Relaxed structures: R-3c TeO3(01-12) on P42/mnm SnO2(100)

3 cells of TeO3(01-12) on 5 of SnO2(100), with [2-1-10] along [010]; the film is strained by +3.1% and −2.7% in the plane and −0.5% along its normal. The learned potential PET-MAD placed the film on the substrate, for up to three pairs of terminations. DFT then relaxed up to 6 Å on each side of the interface, with the rest of the substrate held and the rest of the film rigid, and the same atoms of each slab alone.

The interface (188 O, 40 Sn and 36 Te atoms), relaxed in r2SCAN+rVV10:
264
Lattice="0 4.7519 0 -16.0241 0 0 0 0 53.76" pbc="T T F"
O -12.82 1.725 6.589
O -9.615 1.725 6.589
O -6.41 1.725 6.589
O -3.206 1.725 6.589
O -0.001 1.725 6.589
Sn -14.423 2.321 7.623
Sn -11.218 2.321 7.623
Sn -8.013 2.321 7.623
Sn -4.808 2.321 7.623
Sn -1.603 2.321 7.623
O -12.819 3.425 8.482
O -9.614 3.425 8.482
O -6.41 3.425 8.482
O -3.205 3.425 8.482
O 0 3.425 8.482
O -14.423 0.973 9.14
O -11.218 0.973 9.14
O -8.013 0.973 9.14
O -4.809 0.973 9.14
O -1.604 0.973 9.14
Sn -12.821 0.005 10.025
Sn -9.616 0.005 10.025
Sn -6.411 0.005 10.025
Sn -3.206 0.005 10.025
Sn -0.001 0.005 10.025
O -14.423 3.822 10.932
O -11.218 3.822 10.932
O -8.013 3.822 10.932
O -4.809 3.822 10.932
O -1.604 3.822 10.932
O -12.819 1.451 11.484
O -9.614 1.451 11.484
O -6.41 1.451 11.484
O -3.205 1.451 11.484
O 0 1.451 11.484
Sn -14.422 2.376 12.397
Sn -11.217 2.376 12.397
Sn -8.012 2.376 12.397
Sn -4.807 2.376 12.397
Sn -1.602 2.376 12.397
O -12.819 3.3 13.32
O -9.614 3.3 13.32
O -6.41 3.3 13.32
O -3.205 3.3 13.32
O 0 3.3 13.32
O -14.422 0.923 13.849
O -11.217 0.923 13.849
O -8.012 0.923 13.849
O -4.807 0.923 13.849
O -1.602 0.923 13.849
Sn -12.819 0 14.773
Sn -9.614 0 14.773
Sn -6.41 0 14.773
Sn -3.205 0 14.773
Sn 0 0 14.773
O -14.422 3.828 15.696
O -11.217 3.828 15.696
O -8.012 3.828 15.696
O -4.807 3.828 15.696
O -1.602 3.828 15.696
O -12.819 1.452 16.225
O -9.614 1.452 16.225
O -6.41 1.452 16.225
O -3.205 1.452 16.225
O 0 1.452 16.225
Sn -14.422 2.376 17.149
Sn -11.217 2.376 17.149
Sn -8.012 2.376 17.149
Sn -4.807 2.376 17.149
Sn -1.602 2.376 17.149
O -12.819 3.3 18.072
O -9.614 3.3 18.072
O -6.41 3.3 18.072
O -3.205 3.3 18.072
O 0 3.3 18.072
O -14.422 0.923 18.601
O -11.217 0.923 18.601
O -8.012 0.923 18.601
O -4.807 0.923 18.601
O -1.602 0.923 18.601
Sn -12.819 0 19.525
Sn -9.614 0 19.525
Sn -6.41 0 19.525
Sn -3.205 0 19.525
Sn 0 0 19.525
O -11.23 3.823 20.442
O -8.01 3.793 20.358
O -4.794 3.825 20.428
O -14.46 3.819 20.471
O -1.566 3.831 20.46
O -12.807 1.439 20.991
O -9.63 1.44 20.973
O -6.384 1.446 20.959
O -3.214 1.464 20.964
O -0.013 1.409 21.077
Sn -8 2.315 21.814
Sn -14.41 2.308 21.892
Sn -1.634 2.348 21.882
Sn -4.83 2.48 21.948
Sn -11.168 2.483 21.968
O -9.445 3.403 22.675
O -6.535 3.387 22.683
O -3.114 3.356 22.742
O -12.924 3.293 22.761
O -0.02 3.194 23.049
O -11.143 0.948 23.235
O -4.859 0.913 23.181
O -14.372 0.829 23.434
O -1.723 0.925 23.433
O -7.986 0.997 23.526
Sn -0.089 0.075 24.221
Sn -12.593 4.696 24.177
Sn -3.44 4.716 24.249
Sn -9.588 4.701 24.308
Sn -6.362 4.699 24.283
O -11.099 3.448 24.55
O -4.878 3.42 24.609
O -7.904 4.317 25.628
O -5.097 0.929 25.725
O -2.095 4.352 25.659
O -10.587 0.939 25.8
O -15.874 1.139 25.784
O -13.545 4.487 25.869
O -8.765 2.343 27.019
O -3.347 2.365 26.976
O -6.092 3.03 27.024
O -14.047 2.3 27.121
O -11.437 3.057 27.121
O -0.616 3.072 27.145
Te -5.023 1.503 27.5
Te -15.694 1.478 27.621
Te -10.417 1.494 27.56
Te -13.082 3.874 27.612
Te -7.732 3.85 27.567
Te -2.305 3.863 27.553
O -6.707 0.656 27.982
O -3.966 4.714 27.974
O -12.064 0.66 28.11
O -1.363 0.688 28.082
O -9.351 4.713 28.064
O -14.732 4.69 28.183
O -10.216 2.183 29.346
O -4.881 2.168 29.307
O -7.558 3.153 29.34
O -2.232 3.161 29.336
O -15.573 2.201 29.386
O -12.919 3.15 29.377
O -13.768 0.641 30.636
O -8.431 0.636 30.612
O -3.095 0.631 30.601
O -11.093 4.68 30.602
O -5.759 4.686 30.578
O -0.413 4.689 30.597
Te -15.422 1.476 31.138
Te -10.089 1.475 31.122
Te -4.745 1.475 31.111
Te -12.75 3.853 31.134
Te -7.412 3.854 31.122
Te -2.062 3.852 31.12
O -11.767 2.282 31.614
O -6.426 2.282 31.614
O -1.085 2.282 31.614
O -14.406 3.018 31.656
O -9.064 3.018 31.656
O -3.723 3.018 31.656
O -15.328 0.749 32.898
O -9.987 0.749 32.898
O -4.646 0.749 32.898
O -12.54 4.58 32.895
O -7.199 4.58 32.895
O -1.857 4.58 32.895
O -13.46 2.308 34.139
O -8.119 2.308 34.139
O -2.778 2.308 34.139
O -10.763 3.047 34.178
O -5.421 3.047 34.178
O -0.08 3.047 34.178
Te -15.12 1.478 34.661
Te -9.778 1.478 34.661
Te -4.437 1.478 34.661
Te -12.451 3.853 34.663
Te -7.11 3.853 34.663
Te -1.768 3.853 34.663
O -14.14 4.658 35.144
O -8.798 4.658 35.144
O -3.457 4.658 35.144
O -11.437 0.642 35.186
O -6.095 0.642 35.186
O -0.754 0.642 35.186
O -14.912 2.204 36.425
O -9.571 2.204 36.425
O -4.229 2.204 36.425
O -12.359 3.125 36.428
O -7.018 3.125 36.428
O -1.677 3.125 36.428
O -13.135 0.671 37.708
O -7.793 0.671 37.708
O -2.452 0.671 37.708
O -15.833 4.684 37.669
O -10.491 4.684 37.669
O -5.15 4.684 37.669
Te -14.823 1.477 38.193
Te -9.482 1.477 38.193
Te -4.14 1.477 38.193
Te -12.151 3.853 38.191
Te -6.809 3.853 38.191
Te -1.468 3.853 38.191
O -11.17 2.282 38.674
O -5.829 2.282 38.674
O -0.488 2.282 38.674
O -13.809 3.018 38.716
O -8.467 3.018 38.716
O -3.126 3.018 38.716
O -14.732 0.749 39.958
O -9.39 0.749 39.958
O -4.049 0.749 39.958
O -11.943 4.58 39.955
O -6.602 4.58 39.955
O -1.26 4.58 39.955
O -12.864 2.308 41.199
O -7.522 2.308 41.199
O -2.181 2.308 41.199
O -15.507 3.047 41.238
O -10.166 3.047 41.238
O -4.824 3.047 41.238
Te -14.526 1.475 41.697
Te -9.185 1.475 41.697
Te -3.843 1.475 41.697
Te -11.845 3.853 41.775
Te -6.503 3.853 41.775
Te -1.162 3.853 41.775
O -10.83 0.658 42.308
O -5.488 0.658 42.308
O -0.147 0.658 42.308
O -13.521 4.693 42.264
O -8.179 4.693 42.264
O -2.838 4.693 42.264
O -14.37 2.283 43.444
O -9.028 2.283 43.444
O -3.687 2.283 43.444
O -11.691 3.145 43.606
O -6.349 3.145 43.606
O -1.008 3.145 43.606
O -12.611 0.568 44.726
O -7.27 0.568 44.726
O -1.928 0.568 44.726
O -15.143 4.606 44.853
O -9.801 4.606 44.853
O -4.46 4.606 44.853
Te -14.225 1.496 45.13
Te -8.884 1.496 45.13
Te -3.543 1.496 45.13
Te -11.544 3.843 45.471
Te -6.203 3.843 45.471
Te -0.861 3.843 45.471
O -15.839 2.201 45.873
O -10.498 2.201 45.873
O -5.157 2.201 45.873
O -13.212 2.849 45.998
O -7.87 2.849 45.998
O -2.529 2.849 45.998
O -11.496 4.486 47.149
O -6.155 4.486 47.149
O -0.813 4.486 47.149

The strained slab of R-3c TeO3(01-12) alone (108 O and 36 Te atoms), relaxed in r2SCAN+rVV10:
144
Lattice="0 4.7519 0 -16.0241 0 0 0 0 34.56" pbc="T T F"
O -15.787 0.84 6.592
O -10.445 0.84 6.593
O -5.103 0.84 6.594
O -14.049 2.496 7.754
O -8.708 2.496 7.755
O -3.366 2.495 7.754
O -11.425 3.126 7.891
O -6.083 3.127 7.892
O -0.742 3.127 7.89
Te -15.718 1.485 8.242
Te -10.377 1.485 8.242
Te -5.035 1.485 8.243
Te -13.033 3.845 8.588
Te -7.691 3.845 8.589
Te -2.35 3.844 8.588
O -12.11 0.713 8.885
O -6.769 0.714 8.886
O -1.427 0.713 8.885
O -14.628 0.025 8.988
O -9.286 0.025 8.988
O -3.945 0.025 8.988
O -15.571 2.165 10.124
O -10.23 2.165 10.124
O -4.889 2.167 10.125
O -12.902 3.076 10.275
O -7.56 3.075 10.276
O -2.22 3.076 10.275
O -11.103 4.673 11.432
O -5.761 4.673 11.433
O -0.42 4.673 11.433
O -13.754 0.622 11.477
O -8.413 0.622 11.477
O -3.071 0.622 11.477
Te -15.422 1.476 11.931
Te -10.081 1.476 11.931
Te -4.739 1.476 11.931
Te -12.741 3.848 12.015
Te -7.399 3.848 12.015
Te -2.058 3.848 12.015
O -11.759 2.278 12.468
O -6.417 2.278 12.468
O -1.076 2.278 12.468
O -14.397 3.014 12.509
O -9.056 3.014 12.509
O -3.714 3.014 12.509
O -12.531 4.575 13.748
O -7.19 4.575 13.748
O -1.849 4.575 13.748
O -15.32 0.745 13.752
O -9.978 0.745 13.752
O -4.637 0.745 13.752
O -13.452 2.304 14.992
O -8.11 2.304 14.992
O -2.769 2.304 14.992
O -10.754 3.043 15.031
O -5.412 3.043 15.031
O -0.071 3.043 15.031
Te -15.111 1.473 15.515
Te -9.77 1.473 15.515
Te -4.428 1.473 15.515
Te -12.442 3.849 15.516
Te -7.101 3.849 15.516
Te -1.76 3.849 15.516
O -11.428 0.638 16.039
O -6.086 0.638 16.039
O -0.745 0.638 16.039
O -14.131 4.654 15.998
O -8.79 4.654 15.998
O -3.448 4.654 15.998
O -14.903 2.2 17.278
O -9.562 2.2 17.278
O -4.221 2.2 17.278
O -12.351 3.121 17.282
O -7.009 3.121 17.282
O -1.668 3.121 17.282
O -15.824 4.68 18.523
O -10.483 4.68 18.523
O -5.141 4.68 18.523
O -13.126 0.667 18.561
O -7.785 0.667 18.561
O -2.443 0.667 18.561
Te -14.815 1.473 19.046
Te -9.473 1.473 19.046
Te -4.132 1.473 19.046
Te -12.142 3.849 19.045
Te -6.801 3.849 19.045
Te -1.459 3.849 19.045
O -11.162 2.278 19.528
O -5.82 2.278 19.528
O -0.479 2.278 19.528
O -13.8 3.014 19.569
O -8.459 3.014 19.569
O -3.117 3.014 19.569
O -14.723 0.745 20.812
O -9.381 0.745 20.812
O -4.04 0.745 20.812
O -11.934 4.575 20.808
O -6.593 4.575 20.808
O -1.252 4.575 20.808
O -12.855 2.304 22.052
O -7.513 2.304 22.052
O -2.172 2.304 22.052
O -15.498 3.043 22.091
O -10.157 3.043 22.091
O -4.816 3.043 22.091
Te -14.517 1.471 22.551
Te -9.176 1.471 22.551
Te -3.834 1.471 22.551
Te -11.836 3.849 22.628
Te -6.495 3.849 22.628
Te -1.153 3.849 22.628
O -13.512 4.689 23.118
O -8.171 4.689 23.118
O -2.829 4.689 23.118
O -10.821 0.654 23.162
O -5.48 0.654 23.162
O -0.138 0.654 23.162
O -14.361 2.278 24.297
O -9.019 2.278 24.297
O -3.678 2.278 24.297
O -11.682 3.141 24.459
O -6.341 3.141 24.459
O -0.999 3.141 24.459
O -12.602 0.564 25.579
O -7.261 0.564 25.579
O -1.92 0.564 25.579
O -15.134 4.602 25.707
O -9.793 4.602 25.707
O -4.451 4.602 25.707
Te -14.217 1.492 25.983
Te -8.875 1.492 25.983
Te -3.534 1.492 25.983
Te -11.535 3.838 26.324
Te -6.194 3.838 26.324
Te -0.853 3.838 26.324
O -15.831 2.196 26.726
O -10.489 2.196 26.726
O -5.148 2.196 26.726
O -13.203 2.845 26.852
O -7.862 2.845 26.852
O -2.52 2.845 26.852
O -11.487 4.481 28.002
O -6.146 4.481 28.002
O -0.805 4.481 28.002
